Relaxed point defects in As2Se3 (P21/c)

Each is one defect in a periodic cell, named by the atoms that it adds and removes. Nearby atoms may have rearranged, and its site needn't be the most stable one. Unless it was free, the lattice is the bulk crystal's, which may come from another functional.

One interstitial Co atom (As24CoSe36, charge +3, atomic moments summing to 1.9 μB), relaxed in r2SCAN+rVV10:
61
Lattice="0 10.0007 0 0.1046 0 12.0851 12.9803 0 0.0072" pbc="T T T"
As 12.531 6.879 0.116
As 3.812 6.682 0.16
As 8.089 6.731 0.169
Se 4.429 8.791 1.13
Se 8.691 8.801 1.198
Se 1.986 1.966 1.337
Se 0.307 8.925 1.293
Se 10.568 2.016 1.445
Se 6.223 1.96 1.461
Se 6.5 5.9 1.837
Se 11.058 6.044 1.845
Se 2.306 5.826 1.87
As 6.001 8.015 2.869
As 10.269 8.097 2.873
As 1.868 7.913 2.965
As 4.815 2.978 3.191
As 9.237 3.055 3.174
As 0.301 2.935 3.303
Se 4.22 0.867 4.196
Se 8.657 0.967 4.208
Se 12.877 0.765 4.251
Se 0.333 7.027 4.608
Se 4.585 6.996 4.566
Se 8.94 6.984 4.581
Se 11.038 3.788 4.723
Se 1.96 3.766 4.831
Se 6.368 3.795 4.855
As 2.67 1.709 5.867
As 7.075 1.762 5.888
As 11.399 1.722 5.95
As 5.997 8.253 6.133
As 10.322 8.213 6.195
As 1.745 8.264 6.205
Se 2.455 6.209 7.245
Se 11.027 6.179 7.227
Se 6.361 6.188 7.359
Se 4.084 2.944 7.463
Se 8.456 2.992 7.502
Se 12.812 2.978 7.517
Se 4.516 9.205 7.832
Se 8.74 9.008 7.875
Se 0.197 9.105 7.878
As 4.113 7.036 8.776
As 8.159 6.921 8.91
As 12.579 6.996 8.892
As 2.549 2.057 9.105
As 7.126 1.88 9.209
As 11.394 1.959 9.213
Se 6.336 3.934 10.236
Se 2.108 4.138 10.207
Se 10.896 4.072 10.247
Se 6.827 7.959 10.637
Se 11.174 8.015 10.623
Se 2.431 8.006 10.737
Se 4.109 1.048 10.78
Se 8.703 1.175 10.884
Se 12.968 1.188 10.952
As 9.304 3.245 11.915
As 0.601 3.294 11.922
As 4.866 3.091 11.965
Co 2.261 9.987 12.079

One interstitial Co atom (As24CoSe36, charge +1, atomic moments summing to 1.9 μB), relaxed in r2SCAN+rVV10:
61
Lattice="0 10.0007 0 0.1046 0 12.0851 12.9803 0 0.0072" pbc="T T T"
Co 2.187 9.988 0.023
As 12.523 6.8 0.14
As 3.824 6.661 0.155
As 8.112 6.758 0.16
Se 4.411 8.791 1.103
Se 8.763 8.817 1.182
Se 0.304 8.868 1.226
Se 1.98 2.064 1.423
Se 6.21 1.994 1.465
Se 10.572 2.034 1.483
Se 2.325 5.86 1.892
Se 6.553 5.95 1.863
Se 11.035 6.002 1.878
As 1.806 7.968 2.943
As 5.985 8.065 2.871
As 10.333 8.095 2.867
As 0.455 2.982 3.21
As 4.824 3.025 3.196
As 9.172 3.055 3.197
Se 4.231 0.906 4.186
Se 8.578 0.938 4.191
Se 12.893 0.859 4.199
Se 0.321 7.016 4.607
Se 4.628 7.025 4.597
Se 8.958 7.042 4.573
Se 2.024 3.791 4.857
Se 6.389 3.81 4.866
Se 10.764 3.807 4.864
As 2.707 1.741 5.89
As 11.38 1.739 5.907
As 7.054 1.759 5.903
As 10.361 8.239 6.199
As 1.728 8.25 6.206
As 6.036 8.258 6.196
Se 2.41 6.2 7.238
Se 6.656 6.188 7.235
Se 11.024 6.186 7.233
Se 4.112 2.974 7.49
Se 8.457 2.959 7.527
Se 12.787 2.97 7.508
Se 0.205 9.087 7.911
Se 4.521 9.131 7.906
Se 8.838 9.063 7.911
As 8.246 6.943 8.902
As 3.981 7.007 8.885
As 12.589 6.967 8.906
As 7.083 1.904 9.234
As 11.42 1.936 9.232
As 2.628 2.019 9.154
Se 6.38 3.998 10.223
Se 2.108 4.124 10.206
Se 10.858 4.055 10.237
Se 6.842 7.96 10.616
Se 11.206 7.999 10.638
Se 2.458 7.923 10.672
Se 4.138 1.125 10.868
Se 8.651 1.176 10.918
Se 12.997 1.2 10.984
As 9.302 3.237 11.939
As 0.608 3.32 11.942
As 4.895 3.192 11.96

One interstitial Co atom (As24CoSe36, charge -1), loosely relaxed in r2SCAN+rVV10:
61
Lattice="0 10.0007 0 0.1046 0 12.0851 12.9803 0 0.0072" pbc="T T T"
As 12.512 6.546 0.021
As 3.757 6.539 0.231
As 8.228 6.754 0.16
Co 1.568 7.366 0.515
Se 4.523 8.654 1.168
Se 8.872 8.806 1.196
Se 12.982 8.968 1.22
Se 1.921 2.006 1.512
Se 6.248 1.985 1.512
Se 10.571 2.057 1.5
Se 6.778 5.879 1.916
Se 11.01 5.901 1.863
Se 2.387 5.724 1.983
As 1.652 8.174 2.755
As 6.101 7.994 2.87
As 10.432 8.009 2.878
As 0.519 3.036 3.224
As 4.842 3.02 3.219
As 9.145 3.052 3.216
Se 4.238 0.898 4.204
Se 8.574 0.919 4.206
Se 12.863 0.925 4.233
Se 0.255 6.988 4.455
Se 4.646 7.02 4.591
Se 8.918 7.009 4.574
Se 2.07 3.791 4.919
Se 6.381 3.805 4.911
Se 10.694 3.84 4.893
As 2.737 1.724 5.938
As 7.054 1.738 5.925
As 11.361 1.788 5.939
As 1.64 8.199 6.065
As 10.33 8.21 6.177
As 5.976 8.223 6.259
Se 2.293 6.218 7.243
Se 11.017 6.194 7.238
Se 6.601 6.193 7.329
Se 8.435 2.955 7.546
Se 12.781 2.996 7.538
Se 4.133 2.936 7.552
Se 0.095 9.144 7.718
Se 4.404 9.13 7.911
Se 8.829 9.078 7.91
As 8.262 6.96 8.92
As 12.617 7.07 8.877
As 3.657 7.127 9.056
As 11.375 1.977 9.249
As 2.73 1.908 9.272
As 7.047 1.915 9.266
Se 10.746 4.09 10.233
Se 6.442 4.03 10.257
Se 2.186 4.052 10.262
Se 2.066 8.313 10.493
Se 11.216 8.02 10.619
Se 6.868 7.93 10.663
Se 8.62 1.168 10.949
Se 12.907 1.229 10.949
Se 4.275 1.115 10.961
As 4.938 3.184 11.981
As 9.257 3.244 11.963
As 0.666 3.265 11.988

One interstitial Co atom (As24CoSe36, atomic moments summing to 1.1 μB), loosely relaxed in r2SCAN+rVV10:
61
Lattice="0 10.0007 0 0.1046 0 12.0851 12.9803 0 0.0072" pbc="T T T"
As 3.836 6.648 0.235
As 8.155 6.752 0.16
Co 1.566 7.287 0.439
Se 4.512 8.749 1.202
Se 8.81 8.816 1.18
Se 0.129 8.907 1.266
Se 1.904 2.042 1.507
Se 6.239 1.998 1.507
Se 10.559 2.034 1.499
Se 10.987 5.922 1.85
Se 6.69 5.883 1.903
Se 2.429 5.775 2.009
As 6.083 8.009 2.888
As 10.36 8.031 2.86
As 1.738 8.125 2.884
As 0.482 3.034 3.23
As 4.838 3.022 3.22
As 9.136 3.036 3.213
Se 4.225 0.914 4.22
Se 8.56 0.913 4.211
Se 12.864 0.916 4.228
Se 0.287 7.031 4.534
Se 4.644 7.005 4.593
Se 8.936 7.004 4.564
Se 2.042 3.794 4.919
Se 6.385 3.796 4.906
Se 10.686 3.827 4.892
As 2.717 1.738 5.949
As 7.048 1.739 5.937
As 11.353 1.779 5.939
As 1.69 8.229 6.138
As 5.996 8.222 6.24
As 10.346 8.228 6.168
Se 2.317 6.203 7.237
Se 11.015 6.191 7.213
Se 6.643 6.174 7.274
Se 8.441 2.958 7.549
Se 12.766 2.983 7.546
Se 4.119 2.96 7.552
Se 0.104 9.132 7.763
Se 8.829 9.047 7.896
Se 4.461 9.079 7.933
As 8.245 6.937 8.918
As 12.595 7.038 8.856
As 3.779 7.02 9.002
As 2.718 1.942 9.275
As 7.04 1.934 9.266
As 11.372 1.967 9.268
Se 6.45 4.057 10.25
Se 10.751 4.084 10.238
Se 2.142 4.077 10.256
Se 2.22 8.235 10.443
Se 6.843 7.944 10.637
Se 11.166 8.021 10.585
Se 8.613 1.172 10.94
Se 4.271 1.154 10.96
Se 12.927 1.191 10.951
As 0.617 3.249 11.968
As 4.951 3.214 11.974
As 9.254 3.235 11.969
As 12.49 6.582 12.065

One interstitial Co atom (As24CoSe36, charge +2, atomic moments summing to 1.1 μB), relaxed in r2SCAN+rVV10:
61
Lattice="0 10.0007 0 0.1046 0 12.0851 12.9803 0 0.0072" pbc="T T T"
As 12.534 6.865 0.104
As 3.81 6.678 0.162
As 8.093 6.741 0.156
Se 4.416 8.793 1.125
Se 8.709 8.807 1.186
Se 0.344 8.926 1.242
Se 1.999 1.994 1.356
Se 6.219 1.952 1.465
Se 10.568 2.011 1.457
Se 6.515 5.92 1.837
Se 2.307 5.832 1.874
Se 11.081 6.046 1.853
As 5.987 8.029 2.872
As 10.292 8.106 2.861
As 1.856 7.933 2.954
As 0.39 2.884 3.213
As 4.833 2.992 3.195
As 9.213 3.053 3.181
Se 12.888 0.766 4.227
Se 4.234 0.88 4.196
Se 8.622 0.954 4.202
Se 0.331 7.017 4.595
Se 4.6 7.001 4.584
Se 8.946 7.006 4.56
Se 1.978 3.747 4.813
Se 10.917 3.784 4.776
Se 6.385 3.803 4.861
As 2.685 1.712 5.875
As 11.389 1.724 5.917
As 7.065 1.761 5.897
As 10.329 8.216 6.187
As 1.731 8.259 6.199
As 6.006 8.252 6.166
Se 11.009 6.173 7.222
Se 2.437 6.224 7.263
Se 6.484 6.194 7.307
Se 4.085 2.953 7.479
Se 8.448 2.971 7.524
Se 12.798 2.972 7.5
Se 8.773 9.026 7.881
Se 0.183 9.091 7.879
Se 4.508 9.206 7.857
As 8.186 6.925 8.903
As 12.561 6.981 8.888
As 4.024 7.089 8.862
As 2.561 2.036 9.12
As 7.101 1.87 9.221
As 11.406 1.946 9.211
Se 6.313 3.932 10.227
Se 2.108 4.134 10.203
Se 10.883 4.06 10.241
Se 6.827 7.965 10.625
Se 11.179 8.021 10.619
Se 2.417 7.977 10.72
Se 4.072 1.045 10.832
Se 8.685 1.168 10.896
Se 12.978 1.182 10.956
As 9.306 3.233 11.922
As 0.603 3.295 11.916
As 4.864 3.105 11.977
Co 2.261 9.986 12.08
